Relaxed crystal structures

AgPtSbS2 (Cmc21), relaxed in r2SCAN:
{"group": "Cmc2_1", "cell": {"a": 3.94, "b": 17.306, "c": 6.204}, "sites": [["Ag", "4a", 0, 0.0394, 0], ["Pt", "4a", 0, 0.3218, -0.0152], ["Sb", "4a", 0, 0.2684, 0.5935], ["S", "4a", 0, 0.0957, 0.3778], ["S", "4a", 0, 0.3775, 0.3438]]}

CuPtAsS2 (Cmc21), relaxed in r2SCANh:
{"group": "Cmc2_1", "cell": {"a": 3.757, "b": 15.81, "c": 5.851}, "sites": [["Cu", "4a", 0, 0.0511, 0], ["Pt", "4a", 0, 0.3232, -0.0133], ["As", "4a", 0, 0.2675, 0.5956], ["S", "4a", 0, 0.0835, 0.3768], ["S", "4a", 0, 0.3822, 0.3654]]}

BiCuPtS2 (Cmc21), relaxed in r2SCAN:
{"group": "Cmc2_1", "cell": {"a": 3.966, "b": 16.175, "c": 6.231}, "sites": [["Cu", "4a", 0, 0.0533, 0], ["Pt", "4a", 0, 0.339, -0.0071], ["Bi", "4a", 0, 0.2648, 0.6077], ["S", "4a", 0, 0.0761, 0.362], ["S", "4a", 0, 0.3938, 0.3558]]}

AgBiPtS2 (Cmc21), relaxed in r2SCAN:
{"group": "Cmc2_1", "cell": {"a": 4.034, "b": 17.185, "c": 6.379}, "sites": [["Ag", "4a", 0, 0.044, 0], ["Pt", "4a", 0, 0.3286, -0.012], ["Bi", "4a", 0, 0.2666, 0.6005], ["S", "4a", 0, 0.0924, 0.3762], ["S", "4a", 0, 0.3809, 0.3368]]}

PtAuAsS2 (Cmc21), relaxed in r2SCAN:
{"group": "Cmc2_1", "cell": {"a": 3.719, "b": 18.157, "c": 5.913}, "sites": [["Au", "4a", 0, 0.0024, 0], ["Pt", "4a", 0, 0.3154, 0.1555], ["As", "4a", 0, 0.2679, 0.5523], ["S", "4a", 0, 0.0984, 0.741], ["S", "4a", 0, 0.3626, 0.7801]]}
